Relaxed point defects in BaSm5Al3Si9ON20 (P1)

Each is one defect in a periodic cell, named by the atoms that it adds and removes. Nearby atoms may have rearranged, and its site needn't be the most stable one. Unless it was free, the lattice is the bulk crystal's, which may come from another functional.

One interstitial Li atom (Al6Ba2LiN40O2Si18Sm10, charge +1), relaxed in r2SCAN:
79
Lattice="0.0232 4.7631 -8.2443 6.0986 -9.5139 -0.0011 -6.1661 -4.7451 -8.2446" pbc="T T T"
N -1.278 -6.934 -15.269
N -4.679 -2.903 -14.808
Si -0.102 -6.401 -14.173
N -0.535 -4.743 -13.774
Sm -3.138 -4.7 -13.693
N -4.838 -0.097 -13.615
Al -4.578 -1.891 -13.299
Si -1.543 -1.814 -13.207
Si 0.02 -8.995 -12.666
N -0.086 -7.209 -12.566
N -2.996 -2.365 -12.503
N -3.009 -7.029 -12.338
N -0.071 -2.463 -12.219
Si -0.08 -4.258 -12.134
N 1.503 -4.723 -11.781
N -4.631 -4.729 -11.734
Si -1.568 -6.681 -11.503
Al 1.545 -6.528 -11.522
N -1.317 -4.992 -11.185
N 0.455 -9.479 -11.019
Sm -3.028 0.026 -11.006
Si -0.026 -11.111 -10.643
Si -0.005 -1.661 -10.61
Sm -3.095 -3.579 -10.274
Sm 3.035 -3.578 -10.305
N -1.523 -7.719 -10.122
N -1.567 -1.743 -9.998
N -1.447 1.842 -10.047
Si 0.05 -8.294 -9.77
N 1.257 -7.13 -9.815
Si 0.102 1.164 -9.759
N 1.16 -11.619 -9.482
N 1.249 -2.107 -9.511
Li -0.508 -12.354 -8.672
N -3.173 -0.084 -8.354
Al -1.671 -10.409 -8.312
N -0.034 -9.269 -8.265
Sm -3.039 -7.147 -8.273
Sm 2.984 -7.121 -8.255
O 3.039 -4.747 -8.255
Al -1.595 -1.039 -8.326
N 2.923 -0.068 -8.313
N 0.004 0.182 -8.253
Si 1.481 -10.466 -8.191
O -3.152 -4.778 -8.241
Ba 0.039 -4.696 -8.165
Si 1.498 -0.997 -8.189
Ba 0.195 4.173 -8.006
N -1.311 -2.197 -6.935
Si -0.059 -8.318 -6.738
Si -0.036 1.138 -6.729
N 1.449 -11.155 -6.61
N 4.781 -7.229 -6.553
N -1.296 -7.14 -6.587
N 1.477 -1.705 -6.617
N 1.505 -7.756 -6.49
Sm 3.089 -3.559 -6.224
Sm -3.084 -3.546 -6.204
Si -0.086 -1.683 -5.902
Sm 3.019 -9.466 -5.488
N -0.454 -0.015 -5.493
N 1.303 -4.851 -5.347
Al 1.535 -6.657 -5.047
Si 4.567 -6.591 -4.944
N -1.515 -4.868 -4.793
N 4.641 -4.879 -4.804
Si 0.038 -4.26 -4.404
N -0.059 -2.471 -4.284
N 3.12 -7.081 -4.205
N 6.059 -7.223 -3.967
N -2.982 -2.316 -4.032
Si -0.039 0.488 -3.855
Al 1.574 -1.8 -3.271
Si -1.535 -1.927 -3.218
N 4.811 -9.747 -2.922
N 0.437 -4.771 -2.764
Sm 3.036 -4.773 -2.785
N 4.602 -6.492 -1.703
N 1.334 -2.469 -1.577

One interstitial Li atom (Al6Ba2LiN40O2Si18Sm10, charge -1), loosely relaxed in r2SCAN:
79
Lattice="0.0232 4.7631 -8.2443 6.0986 -9.5139 -0.0011 -6.1661 -4.7451 -8.2446" pbc="T T T"
N -1.308 -6.949 -15.265
N -4.644 -3.01 -14.712
Si -0.092 -6.396 -14.246
N -0.504 -4.746 -13.823
N -4.847 -0.106 -13.658
Sm -3.119 -4.67 -13.648
Al -4.598 -1.889 -13.285
Si -1.567 -1.786 -13.136
Si 0.018 -9.005 -12.697
N -0.119 -7.22 -12.63
N -3.104 -7.021 -12.41
N -3.027 -2.269 -12.406
N -2.989 2.429 -12.259
Si -0.077 -4.259 -12.197
N -0.061 -2.458 -12.202
N 1.496 -4.726 -11.825
Si -1.62 -6.715 -11.683
N -4.655 -4.703 -11.723
Al 1.499 -6.529 -11.538
N -1.356 -5.023 -11.335
N 0.412 -9.453 -11.024
Sm -3.057 -0.035 -11.001
Si -0.088 -11.112 -10.631
Si 0.015 -1.659 -10.593
N -1.616 -7.656 -10.252
Sm -3.063 -3.556 -10.172
N -1.54 -1.712 -10.019
N -1.478 1.826 -10.043
Si -0.069 -8.283 -9.771
N 1.066 -7.008 -9.802
Si 0.082 1.197 -9.702
Li -1.049 -5.855 -9.62
N -4.981 -2.188 -9.606
N 1.215 -2.157 -9.467
Al -1.645 -10.483 -8.358
O -2.395 -5.016 -8.429
N 2.906 -0.125 -8.359
N 2.91 -9.625 -8.329
N -0.381 -9.077 -8.296
Sm 2.899 -7.177 -8.28
Ba 5.964 -4.822 -8.265
O 3.106 -4.743 -8.267
Al -1.627 -1.134 -8.304
Sm -3.084 -7.258 -8.206
Si -4.09 -1.641 -8.217
Si 1.479 -0.999 -8.179
N -0.003 0.177 -8.227
Ba 0.169 -4.475 -7.724
N -1.242 -2.211 -6.863
Si -0.155 -8.297 -6.801
Si -0.042 1.162 -6.727
N 1.467 -11.243 -6.566
N 4.786 -7.193 -6.615
N 1.474 -1.701 -6.596
N 1.411 -7.685 -6.542
N -1.403 -7.159 -6.466
Sm -3.057 -3.58 -6.308
Sm 3.138 -3.523 -6.21
Si -0.066 -1.636 -5.835
Sm 2.939 -9.475 -5.584
N -0.506 0.012 -5.473
N 1.348 -4.824 -5.248
Al 1.513 -6.659 -5.058
Si 4.558 -6.593 -4.992
N 4.626 -4.88 -4.829
N -1.469 -4.844 -4.751
N 3.108 -7.121 -4.276
Si 0.059 -4.237 -4.324
N -0.057 -2.447 -4.231
N 6.017 -7.203 -3.988
Si -0.062 0.517 -3.844
Si -1.566 -1.933 -3.204
Al 1.547 -1.76 -3.223
N 4.81 -9.753 -2.885
Sm 3.031 -4.768 -2.808
N 0.473 -4.749 -2.698
Sm 2.993 -8.315 -2.104
N 4.506 -6.449 -1.801
N 1.274 -2.385 -1.515

One interstitial Li atom (Al6Ba2LiN40O2Si18Sm10, atomic moments summing to 0.5 μB), loosely relaxed in r2SCAN:
79
Lattice="0.0232 4.7631 -8.2443 6.0986 -9.5139 -0.0011 -6.1661 -4.7451 -8.2446" pbc="T T T"
Ba -5.815 -0.543 -16.377
N -1.371 -6.794 -15.203
N -4.64 -2.97 -14.761
Si -0.118 -6.371 -14.156
Sm -3.114 -4.748 -13.711
N -0.495 -4.712 -13.743
N -4.817 -0.116 -13.601
Al -4.569 -1.914 -13.288
Si -1.532 -1.82 -13.203
Si 0.03 -9.002 -12.67
N -0.085 -7.211 -12.565
N -2.98 -2.369 -12.493
N -3.002 -7.034 -12.342
N -0.057 -2.461 -12.207
Si -0.051 -4.253 -12.108
N -4.652 -4.743 -11.722
N 1.524 -4.73 -11.742
Si -1.565 -6.683 -11.5
Al 1.549 -6.536 -11.518
N -1.309 -4.992 -11.182
N 0.459 -9.49 -11.021
Sm -3.041 0.035 -11.008
Si -0.039 -11.118 -10.627
Si 0.004 -1.66 -10.604
Sm -3.086 -3.564 -10.291
Sm 3.127 -3.584 -10.206
N -1.516 -7.71 -10.113
N -1.447 1.846 -10.067
N -1.561 -1.74 -9.995
Si 0.054 -8.304 -9.774
N 1.281 -7.172 -9.831
Si 0.098 1.164 -9.769
N 1.143 -11.628 -9.466
N 1.258 -2.099 -9.514
Li -0.594 -12.325 -8.586
N 2.917 -9.605 -8.356
Al -1.683 -10.341 -8.316
N -0.025 -9.253 -8.255
Sm -3.058 -7.145 -8.254
O -3.088 -4.757 -8.265
Al -1.601 -1.032 -8.324
N 2.899 -0.038 -8.329
N -0.003 0.193 -8.26
Si 1.473 -10.471 -8.186
Sm 2.979 -7.115 -8.245
O 2.65 -4.812 -8.229
Ba 0.017 -4.706 -8.219
Si 1.496 -0.99 -8.197
N -1.314 -2.193 -6.938
Si -0.036 -8.305 -6.726
Si -0.021 1.149 -6.735
N 1.424 -11.173 -6.613
N 4.816 -7.197 -6.565
N -1.286 -7.14 -6.585
N 1.482 -1.706 -6.627
N 1.528 -7.754 -6.473
Sm 3.108 -3.598 -6.285
Sm -3.079 -3.549 -6.214
Si -0.081 -1.683 -5.917
N -0.452 -0.013 -5.516
Sm 3.033 -9.461 -5.429
N 1.337 -4.851 -5.308
Al 1.56 -6.658 -5.03
Si 4.581 -6.587 -4.949
N -1.504 -4.875 -4.802
N 4.648 -4.876 -4.806
Si 0.047 -4.268 -4.407
N -0.06 -2.48 -4.302
N 3.145 -7.098 -4.2
N 6.056 -7.233 -3.955
N -3.001 -2.36 -4.049
Si -0.054 0.476 -3.872
Si -1.548 -1.952 -3.256
Al 1.577 -1.814 -3.291
N 4.743 -9.774 -3.035
N 0.423 -4.773 -2.764
Sm 3.028 -4.761 -2.796
N 4.585 -6.409 -1.703
N 1.354 -2.501 -1.609

One interstitial Li atom (Al6Ba2LiN40O2Si18Sm10, charge +1), relaxed in HSE06:
79
Lattice="0.0232 4.7631 -8.2443 6.0986 -9.5139 -0.0011 -6.1661 -4.7451 -8.2446" pbc="T T T"
N -1.281 -6.933 -15.268
N -4.675 -2.91 -14.806
Si -0.104 -6.397 -14.175
N -0.542 -4.741 -13.775
Sm -3.147 -4.694 -13.683
N -4.837 -0.096 -13.62
Al -4.575 -1.892 -13.295
Si -1.541 -1.818 -13.203
Si 0.019 -8.996 -12.667
N -0.089 -7.208 -12.568
N -2.992 -2.374 -12.499
N -3.009 -7.031 -12.344
N -0.071 -2.465 -12.218
Si -0.082 -4.26 -12.136
N 1.507 -4.72 -11.784
N -4.63 -4.725 -11.741
Si -1.566 -6.682 -11.509
Al 1.547 -6.528 -11.522
N -1.324 -4.99 -11.19
N 0.464 -9.477 -11.022
Sm -3.016 0.027 -11.002
Si -0.028 -11.106 -10.644
Si -0.004 -1.66 -10.61
Sm -3.093 -3.575 -10.277
Sm 3.045 -3.579 -10.305
N -1.526 -7.723 -10.128
N -1.45 1.832 -10.055
N -1.571 -1.738 -10.005
Si 0.05 -8.294 -9.774
N 1.262 -7.133 -9.812
Si 0.103 1.164 -9.762
N 1.156 -11.615 -9.481
N 1.25 -2.113 -9.513
Li -0.506 -12.339 -8.664
N 2.921 -9.589 -8.362
Al -1.676 -10.4 -8.31
N -0.03 -9.264 -8.265
Sm -3.037 -7.159 -8.277
Sm 2.977 -7.125 -8.255
O 3.033 -4.747 -8.255
Al -1.6 -1.038 -8.327
N 2.916 -0.062 -8.325
N 0.007 0.182 -8.255
Si 1.475 -10.458 -8.192
O -3.146 -4.782 -8.243
Ba 0.024 -4.696 -8.158
Si 1.494 -0.995 -8.193
Ba 0.198 4.145 -7.991
N -1.314 -2.203 -6.935
Si -0.056 -8.316 -6.735
Si -0.036 1.134 -6.726
N 1.45 -11.145 -6.608
N 4.787 -7.227 -6.554
N -1.296 -7.14 -6.587
N 1.478 -1.697 -6.616
N 1.512 -7.759 -6.487
Sm 3.094 -3.559 -6.222
Sm -3.083 -3.541 -6.199
Si -0.089 -1.683 -5.904
Sm 3.006 -9.461 -5.478
N -0.466 -0.017 -5.493
N 1.31 -4.844 -5.348
Al 1.54 -6.655 -5.044
Si 4.569 -6.594 -4.941
N -1.516 -4.87 -4.785
N 4.637 -4.88 -4.797
Si 0.04 -4.261 -4.403
N -0.061 -2.471 -4.284
N 3.125 -7.09 -4.199
N 6.055 -7.225 -3.966
N -2.982 -2.318 -4.041
Si -0.045 0.484 -3.856
Al 1.575 -1.799 -3.27
Si -1.535 -1.931 -3.224
N 4.805 -9.749 -2.925
N 0.449 -4.772 -2.765
Sm 3.05 -4.776 -2.783
N 4.6 -6.487 -1.703
N 1.336 -2.469 -1.57

One interstitial Li atom (Al6Ba2LiN40O2Si18Sm10, atomic moments summing to 0.5 μB), relaxed in HSE06:
79
Lattice="0.0232 4.7631 -8.2443 6.0986 -9.5139 -0.0011 -6.1661 -4.7451 -8.2446" pbc="T T T"
N -1.373 -6.799 -15.21
N -4.633 -2.977 -14.762
Si -0.12 -6.368 -14.162
Sm -3.125 -4.741 -13.706
N -0.504 -4.712 -13.747
N -4.817 -0.111 -13.612
Al -4.566 -1.911 -13.29
Si -1.531 -1.824 -13.199
Si 0.029 -9.003 -12.673
N -0.089 -7.21 -12.57
N -2.979 -2.372 -12.486
N -3.002 -7.03 -12.348
N -0.057 -2.462 -12.208
Si -0.055 -4.255 -12.112
N 1.525 -4.728 -11.751
N -4.651 -4.738 -11.733
Si -1.563 -6.682 -11.507
Al 1.549 -6.537 -11.519
N -1.313 -4.99 -11.184
N 0.47 -9.488 -11.026
Sm -3.029 0.033 -11.007
Si -0.04 -11.114 -10.631
Si 0.003 -1.659 -10.603
Sm -3.086 -3.564 -10.297
Sm 3.147 -3.578 -10.222
N -1.519 -7.717 -10.122
N -1.45 1.839 -10.074
N -1.565 -1.74 -10
Si 0.055 -8.303 -9.78
N 1.282 -7.168 -9.825
Si 0.098 1.164 -9.773
N 1.142 -11.621 -9.469
N 1.261 -2.101 -9.517
Li -0.584 -12.304 -8.584
N 2.913 -9.593 -8.372
Al -1.688 -10.331 -8.317
N -0.022 -9.249 -8.258
Sm -3.047 -7.158 -8.258
O -3.124 -4.763 -8.271
Al -1.607 -1.03 -8.326
N 2.893 -0.031 -8.335
N 0 0.194 -8.262
Si 1.47 -10.46 -8.191
Sm 2.976 -7.114 -8.243
O 2.678 -4.799 -8.227
Ba 0.027 -4.703 -8.228
Si 1.492 -0.985 -8.202
Ba 0.346 4.179 -8.13
N -1.321 -2.196 -6.939
Si -0.037 -8.304 -6.725
Si -0.019 1.148 -6.735
N 1.426 -11.163 -6.615
N 4.827 -7.189 -6.574
N -1.288 -7.142 -6.585
N 1.48 -1.698 -6.627
N 1.531 -7.757 -6.474
Sm 3.111 -3.59 -6.27
Sm -3.079 -3.548 -6.213
Si -0.088 -1.68 -5.92
N -0.465 -0.012 -5.518
Sm 3.022 -9.459 -5.413
N 1.349 -4.845 -5.302
Al 1.566 -6.657 -5.028
Si 4.585 -6.589 -4.952
N -1.503 -4.876 -4.799
N 4.643 -4.876 -4.8
Si 0.049 -4.27 -4.406
N -0.063 -2.481 -4.305
N 3.151 -7.112 -4.205
N -3.004 -2.369 -4.057
N 6.054 -7.232 -3.958
Si -0.06 0.475 -3.874
Si -1.551 -1.957 -3.264
Al 1.576 -1.812 -3.292
N 4.736 -9.779 -3.042
N 0.43 -4.774 -2.764
Sm 3.04 -4.759 -2.799
N 4.579 -6.392 -1.712
N 1.357 -2.499 -1.603

One interstitial Li atom (Al6Ba2LiN40O2Si18Sm10, charge -1), loosely relaxed in HSE06:
79
Lattice="0.0232 4.7631 -8.2443 6.0986 -9.5139 -0.0011 -6.1661 -4.7451 -8.2446" pbc="T T T"
N -1.309 -6.955 -15.264
N -4.641 -3.015 -14.71
Si -0.096 -6.394 -14.247
N -0.513 -4.744 -13.822
N -4.844 -0.101 -13.666
Sm -3.131 -4.664 -13.636
Al -4.596 -1.887 -13.285
Si -1.566 -1.788 -13.13
Si 0.021 -9.009 -12.696
N -0.12 -7.222 -12.632
N -3.101 -7.014 -12.418
N -3.026 -2.273 -12.4
N -2.985 2.432 -12.265
Si -0.078 -4.262 -12.198
N -0.063 -2.46 -12.2
N 1.5 -4.723 -11.828
Si -1.614 -6.714 -11.691
N -4.648 -4.7 -11.729
Al 1.504 -6.529 -11.537
N -1.357 -5.022 -11.334
N 0.423 -9.457 -11.026
Sm -3.041 -0.043 -10.99
Si -0.086 -11.112 -10.632
Si 0.019 -1.657 -10.592
N -1.612 -7.661 -10.261
Sm -3.055 -3.544 -10.166
N -1.48 1.815 -10.052
N -1.54 -1.71 -10.022
Si -0.065 -8.286 -9.774
N 1.074 -7.016 -9.799
Si 0.085 1.196 -9.706
Li -1.077 -5.853 -9.624
N -4.977 -2.192 -9.608
N 1.225 -2.156 -9.473
Al -1.646 -10.481 -8.356
O -2.418 -5.021 -8.443
N 2.904 -0.12 -8.373
N 2.913 -9.626 -8.324
N -0.382 -9.072 -8.296
Sm 2.898 -7.196 -8.285
Ba 5.913 -4.835 -8.276
O 3.096 -4.747 -8.262
Al -1.626 -1.141 -8.3
Sm -3.089 -7.267 -8.205
Si -4.09 -1.641 -8.218
Si 1.477 -0.994 -8.182
N 0.005 0.18 -8.23
Ba 0.171 -4.463 -7.74
N -1.237 -2.223 -6.86
Si -0.156 -8.295 -6.798
Si -0.043 1.161 -6.726
N 1.466 -11.234 -6.566
N 4.788 -7.189 -6.611
N 1.48 -1.692 -6.597
N 1.417 -7.695 -6.54
N -1.402 -7.154 -6.465
Sm -3.066 -3.544 -6.278
Sm 3.134 -3.514 -6.205
Si -0.061 -1.634 -5.837
Sm 2.931 -9.469 -5.575
N -0.511 0.013 -5.474
N 1.341 -4.82 -5.262
Al 1.515 -6.657 -5.059
Si 4.558 -6.594 -4.986
N 4.624 -4.878 -4.821
N -1.475 -4.846 -4.736
N 3.109 -7.125 -4.268
Si 0.059 -4.238 -4.324
N -0.058 -2.447 -4.233
N 6.015 -7.207 -3.988
Si -0.062 0.512 -3.845
Si -1.562 -1.934 -3.207
Al 1.549 -1.759 -3.221
N 4.809 -9.753 -2.886
Sm 3.045 -4.772 -2.797
N 0.485 -4.751 -2.701
Sm 3.004 -8.322 -2.099
N 4.505 -6.445 -1.804
N 1.28 -2.388 -1.511

One interstitial Ag atom (AgAl6Ba2N40O2Si18Sm10, charge +1), loosely relaxed in r2SCAN:
79
Lattice="0.0232 4.7631 -8.2443 6.0986 -9.5139 -0.0011 -6.1661 -4.7451 -8.2446" pbc="T T T"
N -1.335 -6.99 -15.245
N -4.623 -2.984 -14.76
Si -0.148 -6.427 -14.217
N -0.563 -4.751 -13.848
Sm -3.154 -4.712 -13.755
N -4.887 -0.118 -13.66
Al -4.591 -1.899 -13.308
Si -1.556 -1.814 -13.2
Si -0.025 -9.049 -12.695
N -0.108 -7.249 -12.611
N -3.003 -2.307 -12.47
N -3.047 -7.07 -12.343
Si -0.094 -4.259 -12.247
N -0.076 -2.477 -12.215
N 1.479 -4.793 -11.887
Al 1.58 -6.635 -11.708
N -4.624 -4.726 -11.734
Si -1.595 -6.732 -11.56
N -1.343 -5.014 -11.296
N 0.413 -9.547 -11.061
Sm -3.059 -0.022 -10.969
Si -0.056 -11.184 -10.63
Si -0.011 -1.687 -10.581
Sm -3.072 -3.582 -10.273
N -1.514 -7.714 -10.144
N -1.486 1.816 -10.063
N 1.355 -7.317 -9.976
N -1.57 -1.752 -9.968
Si 0.028 -8.381 -9.825
Ag 0.354 -5.362 -9.81
Si 0.073 1.188 -9.717
N -4.894 -2.104 -9.53
N 1.258 -2.133 -9.513
Al -1.661 -10.562 -8.353
N 2.903 -9.604 -8.33
N -0.048 -9.307 -8.305
Sm -3.113 -7.122 -8.268
Sm 2.991 -7.101 -8.26
O 3.131 -4.764 -8.263
Ba 6.067 -4.799 -8.251
Al -1.608 -1.022 -8.309
N 2.947 -0.121 -8.288
Si 1.456 -10.496 -8.22
O -3.025 -4.739 -8.223
Si 1.5 -1.017 -8.191
N 0.003 0.181 -8.236
Ba -0.232 -4.503 -7.401
N -1.398 -2.113 -6.854
Si -0.092 -8.315 -6.799
Si -0.015 1.171 -6.74
N 1.406 -11.178 -6.635
N 4.804 -7.206 -6.599
N -1.332 -7.141 -6.582
N 1.418 -1.758 -6.627
N 1.457 -7.717 -6.536
Sm 3.091 -3.577 -6.226
Sm -3.212 -3.523 -6.203
Si -0.116 -1.636 -5.865
Sm 3.044 -9.478 -5.567
N -0.457 0.018 -5.484
N 1.356 -4.867 -5.198
Al 1.541 -6.695 -5.037
Si 4.564 -6.623 -4.974
N -1.468 -4.859 -4.83
N 4.59 -4.912 -4.808
N 3.128 -7.181 -4.259
Si 0.055 -4.261 -4.301
N -0.049 -2.47 -4.264
N -2.926 -2.318 -4.118
N 6.052 -7.242 -3.983
Si -0.036 0.488 -3.854
Al 1.563 -1.792 -3.256
Si -1.528 -1.939 -3.222
N 4.832 -9.769 -2.907
Sm 3.022 -4.791 -2.799
N 0.415 -4.778 -2.693
Sm 3.03 -8.348 -2.08
N 4.541 -6.507 -1.783
N 1.289 -2.432 -1.558

One interstitial Ag atom (AgAl6Ba2N40O2Si18Sm10, charge +3), loosely relaxed in r2SCAN:
79
Lattice="0.0232 4.7631 -8.2443 6.0986 -9.5139 -0.0011 -6.1661 -4.7451 -8.2446" pbc="T T T"
Ba -5.645 -0.384 -16.037
N -1.337 -7.053 -15.393
N -4.662 -2.897 -14.806
Si -0.167 -6.483 -14.25
N -0.567 -4.811 -13.832
Sm -3.164 -4.66 -13.741
N -4.801 -0.088 -13.535
Al -4.584 -1.9 -13.273
Si -1.582 -1.816 -13.221
Si 0 -8.983 -12.652
N -0.119 -7.198 -12.589
N -3.014 -2.365 -12.484
N -3.033 -7.023 -12.314
N -0.106 -2.456 -12.265
Si -0.147 -4.245 -12.201
N -4.63 -4.699 -11.813
N 1.468 -4.649 -11.843
Si -1.572 -6.637 -11.521
Al 1.553 -6.469 -11.512
N -1.349 -4.956 -11.215
Sm -3.09 0.038 -11.051
N 0.393 -9.487 -11.014
Si -0.125 -11.112 -10.704
Si -0.091 -1.654 -10.639
Sm -3.143 -3.569 -10.287
N -1.527 -7.653 -10.124
N -1.485 1.813 -10.097
N -1.643 -1.726 -10.035
Si 0.027 -8.293 -9.785
N 1.25 -7.141 -9.846
Si 0.074 1.176 -9.773
N 0.952 -11.722 -9.521
N 1.075 -2.198 -9.45
Al -1.714 -10.454 -8.382
N 2.806 -9.67 -8.425
Ba 0.118 -4.689 -8.369
Al -1.663 -1.025 -8.365
N 2.879 -0.092 -8.359
Si 1.365 -10.57 -8.251
N -0.121 -9.321 -8.318
Sm 2.974 -7.214 -8.273
Sm -3.022 -7.139 -8.291
N -0.028 0.182 -8.281
O -3.105 -4.782 -8.226
Si 1.447 -1.006 -8.202
O 2.928 -4.848 -8.098
N -1.38 -2.113 -6.932
Si -0.139 -8.372 -6.795
Si -0.025 1.161 -6.784
N 1.377 -11.266 -6.678
N 4.903 -7.1 -6.689
N 1.409 -7.773 -6.608
N -1.377 -7.21 -6.574
N 1.434 -1.673 -6.617
Sm -3.014 -3.541 -6.197
Sm 3 -3.524 -6.117
Si -0.129 -1.65 -5.917
Sm 2.961 -9.568 -5.556
N -0.505 0.034 -5.526
N 1.279 -4.853 -5.325
Al 1.464 -6.655 -5.202
Si 4.626 -6.568 -5.068
N -1.538 -4.873 -4.8
N 4.62 -4.878 -4.809
N 3.153 -7.293 -4.618
Si 0.005 -4.258 -4.405
N -0.084 -2.462 -4.309
N 3.104 -11.742 -4.073
N 6.019 -7.213 -4.016
Si -0.044 0.507 -3.909
Al 1.529 -1.752 -3.288
Si -1.538 -1.926 -3.236
N -1.194 -0.261 -2.885
N 0.41 -4.782 -2.765
Sm 2.977 -4.516 -2.765
Ag 2.462 -7.599 -2.708
N 4.384 -6.394 -1.904
N 1.343 -2.494 -1.618
Sm 4.339 -8.559 -1.029

One interstitial Ag atom (AgAl6Ba2N40O2Si18Sm10, charge -1), loosely relaxed in r2SCAN:
79
Lattice="0.0232 4.7631 -8.2443 6.0986 -9.5139 -0.0011 -6.1661 -4.7451 -8.2446" pbc="T T T"
Ba -6.1 -0.03 -16.395
N -1.429 -6.912 -15.168
N -4.614 -2.986 -14.754
Si -0.152 -6.453 -14.188
Sm -3.088 -4.764 -13.759
N -0.503 -4.783 -13.799
N -4.836 -0.089 -13.603
Al -4.584 -1.889 -13.311
Si -1.546 -1.823 -13.181
Si -0.028 -9.038 -12.682
N -0.119 -7.244 -12.573
N -3.012 -2.295 -12.476
N -3.059 -7.163 -12.295
Si -0.122 -4.295 -12.177
N -0.094 -2.488 -12.165
N -4.641 -4.764 -11.818
N 1.422 -4.764 -11.692
Al 1.547 -6.579 -11.583
Si -1.612 -6.714 -11.538
N -1.483 -4.995 -11.385
N 0.333 -9.541 -11.043
Sm -3.118 0.104 -10.95
Si -0.09 -11.174 -10.627
Si -0.032 -1.583 -10.594
Sm -3.253 -3.49 -10.41
Sm 3.098 -3.636 -10.249
N -1.459 -7.601 -10.069
N -1.519 1.866 -10.073
N 1.469 -7.423 -9.985
N -1.592 -1.702 -9.976
Si 0.065 -8.332 -9.793
Si 0.038 1.256 -9.707
N 1.254 -2.069 -9.551
N 1.172 -11.583 -9.526
Ba -0.594 -4.223 -8.937
N 2.955 -0.073 -8.352
Al -1.666 -10.543 -8.343
N 2.888 -9.593 -8.282
N -0.037 -9.299 -8.276
Sm -3.111 -7.121 -8.261
O -3.153 -4.718 -8.301
O 3.633 -4.749 -8.321
Al -1.623 -0.97 -8.316
N -0.001 0.218 -8.251
Si 1.45 -10.498 -8.191
Sm 2.958 -7.022 -8.227
Si 1.512 -0.962 -8.22
Ag 0.795 -5.567 -6.969
N -1.349 -2.158 -6.954
Si -0.071 -8.358 -6.744
Si -0.006 1.167 -6.746
N 1.389 -11.265 -6.647
N 4.842 -7.196 -6.605
N 1.475 -1.673 -6.649
N -1.363 -7.24 -6.53
N 1.494 -7.854 -6.366
Sm 2.985 -3.65 -6.311
Sm -3.055 -3.592 -6.213
Si -0.086 -1.691 -5.941
Sm 3.045 -9.536 -5.506
N -0.472 -0.019 -5.54
Si 4.597 -6.639 -4.985
Al 1.607 -6.836 -4.843
N 1.56 -4.977 -4.845
N -1.433 -4.884 -4.806
N 4.609 -4.929 -4.849
Si 0.093 -4.276 -4.325
N -0.04 -2.49 -4.318
N 3.241 -7.3 -4.221
N -2.966 -2.277 -4.128
N 6.082 -7.251 -3.983
Si -0.048 0.468 -3.917
Si -1.542 -1.931 -3.253
Al 1.555 -1.814 -3.266
N -1.276 -0.255 -2.982
Sm 3.027 -4.773 -2.82
N 0.362 -4.696 -2.661
N 4.527 -6.521 -1.758
N 1.253 -2.364 -1.537

One interstitial Ag atom (AgAl6Ba2N40O2Si18Sm10, charge -3), loosely relaxed in r2SCAN:
79
Lattice="0.0232 4.7631 -8.2443 6.0986 -9.5139 -0.0011 -6.1661 -4.7451 -8.2446" pbc="T T T"
N -1.628 -6.573 -15.022
N -4.706 -3.007 -14.714
Si -0.179 -6.352 -14.22
N -0.318 -4.669 -13.776
Sm -3.052 -4.765 -13.693
N -4.786 -0.111 -13.489
Al -4.6 -1.92 -13.272
Si -1.57 -1.782 -13.149
Si -0.021 -8.996 -12.679
N -0.133 -7.199 -12.612
N -3.008 -2.341 -12.464
N -3.054 -7.056 -12.334
N -0.058 -2.429 -12.199
Si -0.015 -4.223 -12.14
N -4.648 -4.727 -11.727
N 1.52 -4.723 -11.7
Si -1.594 -6.647 -11.557
Al 1.544 -6.54 -11.579
N -1.333 -4.957 -11.325
N 0.262 -9.438 -11.026
Sm -3.173 0.019 -10.996
Si -0.061 -11.082 -10.619
Si 0.031 -1.6 -10.612
Sm -2.888 -3.458 -10.282
Sm 3.041 -3.618 -10.169
N -1.522 1.767 -10.162
N -1.552 -7.56 -10.136
N -1.535 -1.596 -10.044
N 1.328 -7.277 -9.921
Si -0.033 -8.27 -9.755
N -4.741 -1.925 -9.782
Si 0.049 1.215 -9.736
N 1.216 -2.106 -9.505
Ba -5.472 -4.448 -8.95
Al -1.67 -10.397 -8.325
N -0.332 -9.062 -8.271
Sm 2.994 -7.094 -8.301
O -2.876 -4.935 -8.295
O 2.402 -4.736 -8.294
Al -1.597 -1.17 -8.277
Sm -3.101 -7.209 -8.23
Si -4.042 -1.57 -8.229
Si 1.482 -0.974 -8.218
N -0.023 0.199 -8.246
N 2.991 -9.608 -8.108
Ba -0.084 -4.872 -8.072
Ag 5.072 -5.409 -7.136
N -1.115 -2.386 -6.971
Si -0.091 -8.254 -6.792
N 1.27 -11.413 -6.729
Si -0.075 1.093 -6.701
N 1.449 -7.585 -6.564
N 1.543 -1.618 -6.619
N -1.367 -7.125 -6.498
N 4.596 -7.494 -6.341
Sm 3.055 -3.565 -6.311
Sm -3.094 -3.537 -6.317
Si -0.012 -1.736 -5.91
Sm 2.95 -9.383 -5.565
N -0.474 -0.112 -5.501
N 1.282 -4.799 -5.313
Al 1.5 -6.595 -5.053
Si 4.491 -6.672 -4.809
N 4.593 -4.942 -4.752
N -1.525 -4.846 -4.722
Si 0.024 -4.238 -4.363
N -0.042 -2.467 -4.276
N -2.989 -2.236 -4.162
N 3.009 -7.066 -4.109
N 6.004 -7.255 -3.943
Si -0.061 0.452 -3.895
Si -1.566 -1.935 -3.281
Al 1.559 -1.8 -3.269
N 4.795 -9.764 -2.941
Sm 3.033 -4.737 -2.775
N 0.493 -4.717 -2.738
N 4.618 -6.57 -1.65
N 1.267 -2.397 -1.56
N 2.855 -4.832 -0.244
